Relaxed structures: Fm-3m Mg2Sn(111) on Fm-3m CaO(100)

3 cells of Mg2Sn(111) on 5 of CaO(100), with [10-1] along [001]; the film is strained by +0.6% and −3.2% in the plane and +0.7% along its normal. The learned potential PET-MAD placed the film on the substrate, for up to three pairs of terminations. DFT then relaxed up to 6 Å on each side of the interface, with the rest of the substrate held and the rest of the film rigid, and the same atoms of each slab alone.

The interface (40 Ca, 36 Mg, 40 O and 18 Sn atoms), relaxed in r2SCAN+rVV10:
134
Lattice="3.3892 3.3892 0 -10.1675 6.7783 0 0 0 53.76" pbc="T T F"
Ca -1.694 1.692 6.609
O -3.39 3.386 6.64
O -0.001 3.386 6.64
Ca -5.083 5.081 6.609
Ca -1.694 5.081 6.609
O -6.779 6.775 6.64
O -3.39 6.775 6.64
Ca -8.472 8.47 6.609
Ca -5.083 8.47 6.609
O -6.779 10.165 6.64
O -1.695 1.694 8.985
O 1.694 1.694 8.985
Ca -3.389 3.388 8.975
Ca 0.001 3.388 8.975
Ca 3.39 3.388 8.975
O -5.085 5.084 8.985
O -1.695 5.084 8.985
Ca -6.778 6.777 8.975
Ca -3.389 6.777 8.975
O -5.085 8.473 8.985
O 0 0 11.367
Ca -1.695 1.695 11.367
Ca 1.695 1.695 11.367
O -3.389 3.389 11.367
O 0 3.389 11.367
Ca -5.084 5.084 11.367
Ca -1.695 5.084 11.367
O -6.778 6.778 11.367
O -3.389 6.778 11.367
Ca -5.084 8.473 11.367
Ca 0 0 13.763
O -1.695 1.695 13.763
O 1.695 1.695 13.763
Ca -3.389 3.389 13.763
Ca 0 3.389 13.763
O -5.084 5.084 13.763
O -1.695 5.084 13.763
Ca -6.778 6.778 13.763
Ca -3.389 6.778 13.763
O -5.084 8.473 13.763
O 0 0 16.16
Ca -1.695 1.695 16.16
Ca 1.695 1.695 16.16
O -3.389 3.389 16.16
O 0 3.389 16.16
Ca -5.084 5.084 16.16
Ca -1.695 5.084 16.16
O -6.778 6.778 16.16
O -3.389 6.778 16.16
Ca -5.084 8.473 16.16
Ca 0 0 18.556
O -1.695 1.695 18.556
O 1.695 1.695 18.556
Ca -3.389 3.389 18.556
Ca 0 3.389 18.556
O -5.084 5.084 18.556
O -1.695 5.084 18.556
Ca -6.778 6.778 18.556
Ca -3.389 6.778 18.556
O -5.084 8.473 18.556
O -3.359 3.36 20.925
Ca -5.078 5.078 20.879
Ca -1.701 5.09 20.912
O -6.8 6.8 20.929
O -3.393 6.782 20.896
Ca -5.079 8.469 20.931
Ca -1.701 1.701 20.998
Ca -8.458 8.458 21.005
O -0.029 0.029 21.055
O 0.036 3.353 21.057
O -5.063 5.064 23.117
O -1.714 5.104 23.136
O -5.063 8.452 23.19
Ca -3.49 3.49 23.33
Ca -6.651 6.651 23.32
Ca -3.386 6.776 23.271
Ca -0.106 3.496 23.426
Ca -6.685 10.074 23.463
O -1.772 1.772 23.62
O -8.368 8.368 23.666
Mg -1.963 1.962 25.638
Mg -8.085 8.084 25.665
Sn -1.313 4.7 26.565
Sn -6 5.994 26.673
Mg -3.277 6.66 26.689
Sn -0.252 0.252 26.882
Mg -3.867 3.865 27.722
Mg -5.213 8.598 27.84
Mg 0.495 2.894 27.861
Mg -5.904 5.901 29.644
Mg -1.371 4.756 29.668
Mg -0.25 0.246 29.775
Sn 0.522 2.864 30.721
Sn -3.997 3.994 30.721
Sn -5.127 8.512 30.721
Mg -2.104 2.099 31.71
Mg -3.234 6.618 31.71
Mg -7.752 7.748 31.71
Mg 0.51 2.876 33.648
Mg -4.009 4.006 33.648
Mg -5.139 8.524 33.648
Sn -2.114 2.111 34.639
Sn -3.244 6.63 34.639
Sn -7.763 7.759 34.639
Mg -0.221 0.216 35.629
Mg -1.351 4.735 35.629
Mg -5.87 5.865 35.629
Mg -2.126 2.123 37.567
Mg -3.256 6.642 37.567
Mg -7.775 7.771 37.567
Sn -0.231 0.228 38.558
Sn -1.361 4.747 38.558
Sn -5.88 5.876 38.558
Mg 0.532 2.852 39.547
Mg -3.987 3.982 39.547
Mg -5.116 8.501 39.547
Mg -0.243 0.24 41.485
Mg -1.373 4.759 41.485
Mg -5.892 5.888 41.485
Sn 0.522 2.864 42.476
Sn -3.997 3.994 42.476
Sn -5.127 8.512 42.476
Mg -2.098 2.094 43.493
Mg -3.227 6.613 43.493
Mg -7.746 7.743 43.493
Mg 0.52 2.865 45.369
Mg -3.999 3.995 45.369
Mg -5.128 8.514 45.369
Sn -2.112 2.105 46.466
Sn -3.242 6.624 46.466
Sn -7.761 7.754 46.466
Mg -0.214 0.209 47.16
Mg -1.344 4.728 47.16
Mg -5.863 5.858 47.16

The strained slab of Fm-3m Mg2Sn(111) alone (36 Mg and 18 Sn atoms), relaxed in r2SCAN+rVV10:
54
Lattice="3.3892 3.3892 0 -10.1675 6.7783 0 0 0 34.56" pbc="T T F"
Mg -2.12 2.108 6.72
Mg -3.249 6.626 6.717
Mg -7.768 7.756 6.72
Sn -0.223 0.21 7.414
Sn -1.351 4.727 7.414
Sn -5.871 5.858 7.414
Mg 0.54 2.839 8.51
Mg -3.979 3.969 8.509
Mg -5.109 8.488 8.509
Mg -0.226 0.224 10.383
Mg -1.355 4.742 10.382
Mg -5.875 5.873 10.383
Sn 0.54 2.844 11.404
Sn -3.979 3.974 11.404
Sn -5.108 8.493 11.404
Mg -2.086 2.079 12.394
Mg -3.215 6.598 12.394
Mg -7.734 7.728 12.394
Mg 0.528 2.856 14.332
Mg -3.991 3.986 14.332
Mg -5.12 8.505 14.332
Sn -2.096 2.091 15.323
Sn -3.225 6.61 15.323
Sn -7.744 7.74 15.323
Mg -0.203 0.197 16.313
Mg -1.332 4.715 16.313
Mg -5.851 5.845 16.313
Mg -2.108 2.103 18.251
Mg -3.238 6.622 18.251
Mg -7.757 7.752 18.251
Sn -0.213 0.208 19.241
Sn -1.343 4.727 19.241
Sn -5.862 5.857 19.241
Mg 0.551 2.833 20.231
Mg -3.968 3.962 20.231
Mg -5.098 8.481 20.231
Mg -0.225 0.22 22.169
Mg -1.355 4.739 22.169
Mg -5.874 5.869 22.169
Sn 0.54 2.844 23.16
Sn -3.979 3.974 23.16
Sn -5.108 8.493 23.16
Mg -2.079 2.075 24.177
Mg -3.209 6.593 24.177
Mg -7.728 7.723 24.177
Mg 0.539 2.846 26.052
Mg -3.98 3.976 26.052
Mg -5.11 8.495 26.052
Sn -2.094 2.086 27.15
Sn -3.224 6.604 27.15
Sn -7.743 7.734 27.15
Mg -0.196 0.19 27.843
Mg -1.326 4.708 27.843
Mg -5.845 5.838 27.843
